Relaxed surfaces of Zr3Ag2Zn2 (I4/mmm)

Miller indices refer to the conventional cell with roughly a = 3.4 Å, c = 23.1 Å. A slab's termination, or an adsorbate's site, needn't be the most stable one. Unless it was free, the lattice is the bulk crystal's, which may come from another functional.

A (001) slab (2 Ag, 2 Zn and 3 Zr atoms), relaxed in r2SCAN:
7
Lattice="3.4552 0 0 0 3.4552 0 0 0 24.4466" pbc="T T F"
Ag 0 0 7.402
Zr 1.728 1.728 9.083
Zn 0 0 10.668
Zr 1.728 1.728 12.223
Zn 0 0 13.779
Zr 1.728 1.728 15.364
Ag 0 0 17.044
